Relaxed structures: amorphous Sn64Al36 oxide

A learned potential made each cell by melting and quenching, and DFT then relaxed it at 0 K.

A cell of the glass, with its volume free (Al12O62Sn22), relaxed in r2SCAN+rVV10:
96
Lattice="10.6397 0 0 0 10.6397 0 0 0 10.6397" pbc="T T T"
O 8.831 2.496 0.049
Sn 0.33 1.728 0.108
O 9.922 0.044 0.405
O 9.07 4.852 0.656
O 6.129 8.822 0.661
Sn 3.429 2.535 0.762
O 1.935 1.013 1.081
O 5.321 6.248 1.235
O 7.545 0.444 1.329
O 3.869 9.828 1.404
Sn 4.138 7.77 1.621
O 1.063 5.43 1.733
O 5.015 1.698 1.756
O 10.553 2.654 1.824
Al 8.967 3.428 1.813
Al 6.467 5.016 1.789
Sn 5.742 10.377 1.917
O 2.117 8.09 1.993
O 7.269 3.402 2.18
Sn 9.296 10.527 2.294
O 2.537 3.351 2.361
Sn 2.111 10.122 2.413
O 7.42 6.207 2.805
Al 0.802 3.837 2.937
O 5.153 4.365 2.883
Al 1.472 6.698 3.05
O 5.378 8.624 3.156
O 0.299 9.904 3.172
O 9.595 4.266 3.335
O 10.311 7.059 3.264
O 3.524 6.568 3.367
Sn 5.838 2.587 3.484
Al 9.012 5.877 3.483
O 8.218 9.236 3.463
O 9 1.245 3.823
Sn 3.414 4.481 3.829
O 6.065 0.547 3.9
O 3.019 0.263 3.985
O 1.51 5.116 4.044
Sn 6.872 7.699 4.17
O 0.82 2.592 4.271
O 4.011 2.687 4.638
O 1.637 7.723 4.763
O 6.895 3.311 4.985
O 8.536 6.727 5.051
Sn 10.317 7.883 5.113
Sn 8.011 10.607 5.091
Al 9.938 2.256 5.196
Sn 2.293 1.648 5.271
Sn 3.592 7.184 5.343
Al 5.163 10.322 5.294
O 5.668 6.807 5.561
O 6.638 9.258 5.552
O 3.613 5.201 5.721
O 3.952 9.126 5.677
O 9.495 9.461 5.965
O 0.397 1.078 6.081
O 8.492 1.508 6.294
O 9.982 3.74 6.374
O 5.731 0.85 6.563
O 2.995 0.543 6.81
Sn 6.771 2.756 6.837
O 2.297 3.041 6.842
O 10.339 6.645 6.826
Al 9.182 5.231 7.021
O 7.434 5.048 7.158
Al 6.156 6.286 7.208
Al 2.9 9.415 7.155
Al 3.525 4.342 7.285
O 2.976 7.57 7.268
Sn 10.296 10.587 7.535
O 4.859 3.054 7.587
O 1.122 9.184 7.649
Sn 0.691 3.42 7.958
O 4.747 5.522 7.999
O 1.914 5.121 8.078
Sn 1.262 7.051 8.06
Sn 4.43 1.133 8.198
O 6.45 7.48 8.464
O 4.02 9.753 8.482
O 8.667 10.264 8.58
O 0.183 1.549 8.711
O 7.503 2.639 8.689
O 9.605 4.687 8.745
O 6.006 0.308 9.481
Sn 5.467 8.856 9.45
O 3.249 1.697 9.628
Al 8.179 3.997 9.792
O 0.501 7.091 9.839
Sn 7.896 0.871 9.899
O 1.009 3.535 10.044
Sn 4.93 5.638 9.98
O 3.992 7.49 10.14
O 3.667 4.285 10.527
O 6.676 4.708 10.493
Sn 0.245 5.33 10.626

A cell of the glass, with its volume free (Al14O67Sn23), relaxed in r2SCAN+rVV10:
104
Lattice="10.6582 0 0 0 10.6582 0 0 0 10.6582" pbc="T T T"
O 9.58 3.824 0.171
Al 6.095 1.112 0.537
O 4.003 3.387 0.537
O 6.603 5.021 0.483
O 2.66 9.033 0.456
O 0.446 7.581 0.597
O 4.085 0.684 0.891
O 6.819 10.26 1.1
Al 2.808 2.082 1.216
O 0.772 5.016 1.518
O 8.84 6.059 1.642
O 3.412 6.531 1.579
Sn 9.378 7.993 1.635
O 9.738 10.118 1.566
O 6.373 7.201 1.835
O 1.747 0.72 1.939
O 5.977 2.2 1.988
Al 9.714 4.396 2.004
Al 4.791 3.521 2.086
Al 7.243 5.442 2.222
O 8.073 3.813 2.305
Sn 1.431 6.714 2.281
Sn 3.084 9.879 2.281
Al 6.535 9.156 2.434
Sn 10.531 0.943 2.66
O 0.146 2.905 2.677
Al 4.806 6.869 2.686
O 3.32 2.831 2.839
O 5.465 4.949 2.857
O 4.795 8.821 2.862
Al 7.437 2.376 2.986
O 8.117 8.635 3.102
O 8.593 1.111 3.256
O 10.478 7.552 3.257
O 2.259 8.314 3.258
O 3.751 0.464 3.75
O 10.035 4.985 3.765
O 2.083 5.572 3.868
O 7.486 5.907 4.037
O 6.578 10.338 3.976
O 10.582 10.524 4.359
Al 3.361 2.063 4.508
O 6.928 2.95 4.549
Sn 0.882 3.947 4.466
O 4.579 6.656 4.453
Sn 8.542 10 4.568
Sn 9.353 6.612 4.692
O 1.636 2.121 4.938
Sn 5.929 4.994 5.016
Sn 2.667 7.226 5.02
Sn 4.909 10.089 4.984
O 4.269 3.393 5.349
O 9.877 2.91 5.701
O 0.775 7.299 5.716
O 8.666 8.242 5.746
O 3.374 9.016 5.69
O 8.761 0.623 6.126
Sn 0.187 1.021 6.128
O 3.888 0.894 6.253
Sn 7.893 2.554 6.263
O 1.071 4.611 6.363
O 5.982 9.208 6.401
O 9.244 5.605 6.47
O 6.389 6.488 6.472
O 6.421 4 6.727
O 1.186 10.202 6.826
O 6.381 1.336 6.949
O 3.194 6.505 6.873
Al 2.883 10.178 7.103
Sn 4.908 2.693 7.194
Al 10.331 3.823 7.289
Sn 4.957 7.419 7.428
Sn 1.04 6.427 7.479
Sn 8.264 7.023 7.519
O 0.625 2.264 7.772
O 8.722 3.224 8.022
Sn 6.631 10.25 7.96
O 4.01 9.089 8.132
O 10.088 7.572 8.309
O 3.344 3.163 8.37
O 6.719 8.119 8.5
O 8.421 10.4 8.54
O 0.185 4.962 8.616
O 2.787 0.461 8.727
Al 2.014 2 8.784
O 1.847 7.663 8.97
O 5.763 3.353 9.126
O 7.842 5.814 9.095
O 4.808 6.073 9.185
O 5.606 0.413 9.493
Al 4.226 4.231 9.629
Al 0.332 8.44 9.612
Sn 7.736 3.781 9.781
O 10.627 10.1 9.819
O 2.6 5.192 9.926
Sn 3.965 10.035 9.94
Sn 0.811 4.319 10.349
Sn 6.682 6.983 10.344
Sn 3.293 7.079 10.285
O 1.65 2.469 10.475
O 4.982 8.255 10.502
Sn 8.76 10.503 10.463
O 7.716 1.751 10.575
O 8.286 8.332 10.655
